Relaxed surfaces of Ti18N13O17 (Amm2)

Miller indices refer to the conventional cell with roughly a = 9.9 Å, b = 11.4 Å, c = 9.8 Å. A slab's termination, or an adsorbate's site, needn't be the most stable one. Unless it was free, the lattice is the bulk crystal's, which may come from another functional.

A (031) slab (39 N, 51 O and 54 Ti atoms), relaxed in r2SCAN with the first 48 atoms held:
144
Lattice="9.8214 0 0 0 15.6929 0 0 0 24.0231" pbc="T T F"
N 3.218 3.152 10.908
N 6.604 3.152 10.908
N 3.218 8.385 10.913
N 6.604 8.385 10.913
N 3.211 13.608 10.913
N 6.611 13.608 10.913
O 0 2.546 11.126
N 0 13.032 11.14
O 0 7.793 11.166
Ti 4.911 2.162 11.297
Ti 4.911 7.394 11.302
Ti 4.911 12.612 11.304
Ti 1.919 1.646 11.494
Ti 7.902 1.646 11.494
Ti 1.919 6.882 11.508
Ti 7.902 6.882 11.508
Ti 1.869 12.132 11.493
Ti 7.952 12.132 11.493
O 3.618 0.765 11.842
O 6.203 0.765 11.842
O 3.621 11.224 11.849
O 6.201 11.224 11.849
O 3.618 6 11.852
O 6.203 6 11.852
O 1.302 5.181 12.17
O 8.52 5.181 12.17
O 1.294 10.405 12.17
O 8.528 10.405 12.17
O 1.302 15.641 12.166
O 8.52 15.641 12.166
Ti 2.986 4.292 12.518
Ti 6.836 4.292 12.518
Ti 2.993 9.547 12.507
Ti 6.828 9.547 12.507
Ti 2.986 14.753 12.516
Ti 6.836 14.753 12.516
Ti 0 9.001 12.722
Ti 0 14.215 12.667
Ti 0 3.794 12.773
O 4.911 3.335 12.893
O 4.911 8.569 12.891
O 4.911 13.797 12.892
N 1.722 2.796 13.088
N 8.1 2.796 13.088
N 1.716 8.03 13.103
N 8.105 8.03 13.103
N 1.722 13.269 13.115
N 8.1 13.269 13.115
N 3.208 1.619 7.374
N 6.613 1.619 7.374
N 3.218 6.851 7.397
N 6.603 6.851 7.397
N 3.212 12.092 7.374
N 6.61 12.092 7.374
O 0 11.422 7.633
O 0 1.014 7.666
N 0 6.231 7.655
Ti 4.911 0.802 7.877
Ti 4.911 6.03 7.893
Ti 4.911 11.273 7.873
Ti 1.886 0.346 8.047
Ti 7.935 0.346 8.047
Ti 1.838 5.582 8.041
Ti 7.984 5.582 8.041
Ti 1.856 10.822 8.022
Ti 7.966 10.822 8.022
O 3.633 4.526 8.232
O 6.189 4.526 8.232
O 3.625 9.78 8.239
O 6.197 9.78 8.239
O 3.624 15.014 8.269
O 6.198 15.014 8.269
O 1.292 3.712 8.543
O 8.529 3.712 8.543
O 1.304 8.963 8.504
O 8.517 8.963 8.504
O 1.3 14.178 8.512
O 8.522 14.178 8.512
Ti 3.013 2.908 8.881
Ti 6.809 2.908 8.881
Ti 3 8.156 8.892
Ti 6.821 8.156 8.892
Ti 3.002 13.363 8.891
Ti 6.82 13.363 8.891
Ti 0 2.351 9.124
Ti 0 7.585 9.063
Ti 0 12.837 9.186
O 4.911 1.911 9.353
O 4.911 7.143 9.366
O 4.911 12.373 9.357
N 1.735 11.804 9.545
N 8.087 11.804 9.545
N 1.729 1.341 9.559
N 8.092 1.341 9.559
N 1.722 6.59 9.564
N 8.1 6.59 9.564
N 3.196 4.592 14.452
N 6.625 4.592 14.452
N 3.196 9.832 14.451
N 6.626 9.832 14.451
N 3.201 15.063 14.458
N 6.62 15.063 14.458
N 0 3.998 14.685
O 0 9.243 14.661
O 0 14.46 14.682
Ti 4.911 3.552 14.927
Ti 4.911 8.827 14.922
Ti 4.911 14.048 14.933
Ti 1.854 3.061 15.11
Ti 7.967 3.061 15.11
Ti 1.91 8.273 15.126
Ti 7.911 8.273 15.126
Ti 1.904 13.522 15.129
Ti 7.917 13.522 15.129
O 3.621 2.229 15.527
O 6.201 2.229 15.527
O 3.625 7.47 15.516
O 6.197 7.47 15.516
O 3.615 12.701 15.53
O 6.207 12.701 15.53
O 1.295 1.386 15.735
O 8.527 1.386 15.735
O 1.304 6.623 15.73
O 8.517 6.623 15.73
O 1.29 11.853 15.731
O 8.531 11.853 15.731
Ti 3.026 0.375 15.968
Ti 6.796 0.375 15.968
Ti 3.038 5.595 15.96
Ti 6.784 5.595 15.96
Ti 3.013 10.827 15.966
Ti 6.809 10.827 15.966
Ti 0 5.13 16.14
Ti 0 10.375 16.125
Ti 0 15.599 16.126
O 4.911 4.92 16.36
O 4.911 10.155 16.357
O 4.911 15.382 16.369
N 1.728 4.331 16.644
N 8.093 4.331 16.644
N 1.702 9.556 16.632
N 8.119 9.556 16.632
N 1.709 14.792 16.64
N 8.113 14.792 16.64

A (001) slab (39 N, 51 O and 54 Ti atoms), relaxed in r2SCAN with the first 48 atoms held:
144
Lattice="9.8214 0 0 0 11.4669 0 0 0 28.435" pbc="T T F"
O 1.302 1.909 12.219
O 8.52 1.909 12.219
O 1.294 5.733 12.226
O 8.528 5.733 12.226
O 1.302 9.558 12.219
O 8.52 9.558 12.219
Ti 2.993 5.733 13.147
Ti 6.828 5.733 13.147
Ti 2.986 1.91 13.174
Ti 6.836 1.91 13.174
Ti 2.986 9.557 13.174
Ti 6.836 9.557 13.174
N 3.218 3.825 13.647
N 6.604 3.825 13.647
N 3.218 7.642 13.647
N 6.604 7.642 13.647
N 3.211 0 13.654
N 6.611 0 13.654
Ti 0 1.854 13.731
Ti 0 5.733 13.734
Ti 0 9.613 13.731
O 4.911 1.911 14.202
O 4.911 5.733 14.198
O 4.911 9.556 14.202
N 0 0 14.273
O 0 3.844 14.29
O 0 7.623 14.29
Ti 4.911 0 14.725
Ti 4.911 3.825 14.711
Ti 4.911 7.642 14.711
N 1.722 1.926 14.775
N 8.1 1.926 14.775
N 1.716 5.733 14.777
N 8.105 5.733 14.777
N 1.722 9.541 14.775
N 8.1 9.541 14.775
Ti 1.869 0 15.24
Ti 7.952 0 15.24
Ti 1.919 3.83 15.263
Ti 7.902 3.83 15.263
Ti 1.919 7.637 15.263
Ti 7.902 7.637 15.263
O 3.621 0 16.216
O 6.201 0 16.216
O 3.618 3.828 16.211
O 6.203 3.828 16.211
O 3.618 7.639 16.211
O 6.203 7.639 16.211
O 1.403 0 7.365
O 8.418 0 7.365
O 1.413 3.827 7.363
O 8.408 3.827 7.363
O 1.413 7.64 7.363
O 8.408 7.64 7.363
Ti 2.856 0 8.442
Ti 6.965 0 8.442
Ti 2.854 3.827 8.444
Ti 6.967 3.827 8.444
Ti 2.854 7.64 8.444
Ti 6.967 7.64 8.444
Ti 0 0 8.571
Ti 0 3.859 8.576
Ti 0 7.608 8.576
N 3.21 1.909 8.765
N 6.611 1.909 8.765
N 3.196 5.733 8.778
N 6.626 5.733 8.778
N 3.21 9.557 8.765
N 6.611 9.557 8.765
O 4.911 0 9.297
O 0 1.889 9.3
O 4.911 3.826 9.301
N 0 5.733 9.336
O 4.911 7.641 9.301
O 0 9.578 9.3
Ti 4.911 1.913 9.814
Ti 4.911 5.733 9.848
Ti 4.911 9.554 9.814
N 1.736 0 9.939
N 8.085 0 9.939
N 1.732 3.803 9.942
N 8.09 3.803 9.942
N 1.732 7.664 9.942
N 8.09 7.664 9.942
Ti 1.892 1.907 10.411
Ti 7.93 1.907 10.411
Ti 1.803 5.733 10.379
Ti 8.018 5.733 10.379
Ti 1.892 9.56 10.411
Ti 7.93 9.56 10.411
O 3.609 1.909 11.337
O 6.212 1.909 11.337
O 3.612 5.733 11.348
O 6.21 5.733 11.348
O 3.609 9.558 11.337
O 6.212 9.558 11.337
O 1.305 0 17.106
O 8.517 0 17.106
O 1.312 3.83 17.101
O 8.509 3.83 17.101
O 1.312 7.637 17.101
O 8.509 7.637 17.101
Ti 3.021 0 18
Ti 6.8 0 18
Ti 3.023 3.826 18.024
Ti 6.798 3.826 18.024
Ti 3.023 7.641 18.024
Ti 6.798 7.641 18.024
N 3.189 1.91 18.49
N 6.632 1.91 18.49
N 3.196 5.733 18.493
N 6.626 5.733 18.493
N 3.189 9.557 18.49
N 6.632 9.557 18.49
Ti 0 0 18.64
Ti 0 3.886 18.631
Ti 0 7.581 18.631
O 4.911 0 19.177
O 0 1.894 19.211
O 4.911 3.818 19.188
N 0 5.733 19.197
O 4.911 7.649 19.188
O 0 9.573 19.211
N 1.72 0 19.667
N 8.102 0 19.667
N 1.734 3.816 19.661
N 8.087 3.816 19.661
N 1.734 7.651 19.661
N 8.087 7.651 19.661
Ti 4.911 1.906 19.889
Ti 4.911 5.733 19.917
Ti 4.911 9.561 19.889
Ti 2.051 1.905 19.979
Ti 7.77 1.905 19.979
Ti 2.039 5.733 19.98
Ti 7.782 5.733 19.98
Ti 2.051 9.562 19.979
Ti 7.77 9.562 19.979
O 3.5 1.904 21.075
O 6.321 1.904 21.075
O 3.5 5.733 21.087
O 6.322 5.733 21.087
O 3.5 9.563 21.075
O 6.321 9.563 21.075

A (010) slab (26 N, 34 O and 36 Ti atoms), relaxed in r2SCAN:
96
Lattice="9.7387 0 0 0 9.8214 0 0 0 24.2845" pbc="T T F"
O 9.336 3.616 7.228
O 9.336 6.206 7.228
O 0.392 1.31 7.255
N 2.867 1.711 7.341
N 2.867 8.111 7.341
O 0.392 8.512 7.255
O 7.525 0 7.389
N 6.859 3.229 7.357
O 2.227 4.911 7.389
N 6.859 6.592 7.357
Ti 1.9 0 7.509
Ti 8.315 1.877 7.496
Ti 1.419 3.041 7.506
Ti 7.849 4.911 7.523
Ti 1.419 6.78 7.506
Ti 8.315 7.944 7.496
Ti 6.841 0 9.224
O 5.34 1.295 9.197
Ti 3.466 1.842 9.194
Ti 6.24 3.02 9.185
O 4.41 3.619 9.196
Ti 2.931 4.911 9.203
O 4.41 6.202 9.196
Ti 6.24 6.801 9.185
Ti 3.466 7.979 9.194
O 5.34 8.526 9.197
N 2.432 0 9.292
N 7.915 1.74 9.278
N 1.821 3.183 9.286
O 7.344 4.911 9.309
N 1.821 6.638 9.286
N 7.915 8.081 9.278
O 7.372 0 11.138
Ti 1.943 0 11.172
O 0.433 1.296 11.226
N 2.994 1.719 11.182
Ti 8.342 1.935 11.233
Ti 1.387 2.962 11.238
N 6.737 3.218 11.171
O 9.298 3.618 11.222
O 2.425 4.911 11.152
O 9.298 6.203 11.222
N 6.737 6.603 11.171
Ti 1.387 6.859 11.238
Ti 8.342 7.887 11.233
N 2.994 8.103 11.182
O 0.433 8.525 11.226
Ti 7.801 4.911 11.268
Ti 6.256 2.962 13.046
Ti 2.931 4.911 13.017
Ti 6.256 6.859 13.046
O 2.503 0 13.147
Ti 6.812 0 13.113
O 5.303 1.296 13.058
N 7.863 1.719 13.102
Ti 3.472 1.935 13.052
N 1.868 3.218 13.113
O 4.429 3.618 13.063
O 7.294 4.911 13.133
O 4.429 6.203 13.063
N 1.868 6.603 13.113
Ti 3.472 7.887 13.052
N 7.863 8.103 13.102
O 5.303 8.525 13.058
N 7.301 0 14.993
N 3.046 1.74 15.007
N 6.69 3.183 14.998
O 2.475 4.911 14.975
N 6.69 6.638 14.998
N 3.046 8.081 15.007
Ti 1.972 0 15.06
O 0.471 1.295 15.087
Ti 8.336 1.842 15.091
Ti 1.37 3.02 15.099
O 9.28 3.619 15.088
Ti 7.8 4.911 15.082
O 9.28 6.202 15.088
Ti 1.37 6.801 15.099
Ti 8.336 7.979 15.091
O 0.471 8.526 15.087
Ti 6.77 0 16.776
Ti 3.445 1.877 16.789
Ti 6.288 3.041 16.779
Ti 2.98 4.911 16.761
Ti 6.288 6.78 16.779
Ti 3.445 7.944 16.789
O 2.655 0 16.896
N 7.736 1.711 16.944
N 1.99 3.229 16.927
O 7.097 4.911 16.896
N 1.99 6.592 16.927
N 7.736 8.111 16.944
O 5.261 1.31 17.03
O 5.261 8.512 17.03
O 4.466 3.616 17.057
O 4.466 6.206 17.057

A (011) slab (26 N, 34 O and 36 Ti atoms), relaxed in r2SCAN with the first 40 atoms held:
96
Lattice="7.5221 0 0 0 9.8214 0 0 0 29.1756" pbc="T T F"
O 0.195 3.618 11.773
O 0.195 6.203 11.773
N 5.338 1.722 11.91
N 5.338 8.1 11.91
N 3.145 3.211 12.302
N 3.145 6.611 12.302
O 0.761 1.302 12.444
O 0.761 8.52 12.444
N 3.546 0 12.774
Ti 3.838 4.911 13.118
Ti 1.378 2.986 13.172
Ti 1.378 6.836 13.172
Ti 4.171 1.869 13.511
Ti 4.171 7.952 13.511
Ti 1.781 0 13.561
O 2.043 4.911 13.956
O 4.803 3.621 14.255
O 4.803 6.201 14.255
N 2.403 1.722 14.403
N 2.403 8.1 14.403
N 0.225 3.218 14.773
N 0.225 6.604 14.773
O 5.373 1.294 14.925
O 5.373 8.528 14.925
O 0.627 0 15.275
Ti 5.969 2.993 15.627
Ti 0.914 4.911 15.584
Ti 5.969 6.828 15.627
Ti 1.268 1.919 16.008
Ti 1.268 7.902 16.008
Ti 6.349 0 16.075
O 6.649 4.911 16.428
O 1.882 3.618 16.729
O 1.882 6.203 16.729
N 7.024 1.716 16.869
N 7.024 8.105 16.869
N 4.838 3.218 17.244
N 4.838 6.604 17.244
O 2.453 1.302 17.396
O 2.453 8.52 17.396
N 1.552 3.195 7.429
N 1.552 6.626 7.429
O 6.671 1.374 7.557
O 6.671 8.447 7.557
O 1.914 0 7.95
Ti 7.338 2.873 8.316
Ti 2.005 4.911 8.261
Ti 7.338 6.948 8.316
Ti 0 0 8.5
Ti 2.39 1.875 8.599
Ti 2.39 7.946 8.599
O 0.332 4.911 9.029
O 3.155 3.622 9.289
O 3.155 6.199 9.289
N 0.799 1.78 9.517
N 0.799 8.041 9.517
N 6.061 3.216 9.812
N 6.061 6.605 9.812
O 3.749 1.295 9.898
O 3.749 8.526 9.898
O 6.522 0 10.27
Ti 4.28 2.987 10.655
Ti 6.695 4.911 10.665
Ti 4.28 6.835 10.655
Ti 4.613 0 11.129
Ti 7.062 1.913 11.108
Ti 7.062 7.908 11.108
O 4.956 4.911 11.488
O 5.266 0 17.73
Ti 3.116 2.988 18.06
Ti 5.508 4.911 18.096
Ti 3.116 6.834 18.06
Ti 5.902 1.895 18.513
Ti 5.902 7.926 18.513
Ti 3.414 0 18.578
O 3.721 4.911 18.943
N 4.11 1.729 19.343
O 6.42 3.624 19.27
O 6.42 6.197 19.27
N 4.11 8.092 19.343
N 1.865 3.154 19.645
N 1.865 6.667 19.645
O 7.037 1.299 19.861
O 7.037 8.523 19.861
N 2.35 0 20.201
Ti 0.271 3.077 20.544
Ti 0.271 6.745 20.544
Ti 2.696 4.911 20.73
Ti 2.832 2.015 20.842
Ti 2.832 7.807 20.842
Ti 0.656 0 20.936
O 0.749 4.911 21.244
O 3.506 3.524 21.643
O 3.506 6.297 21.643
N 1.075 1.753 21.732
N 1.075 8.068 21.732
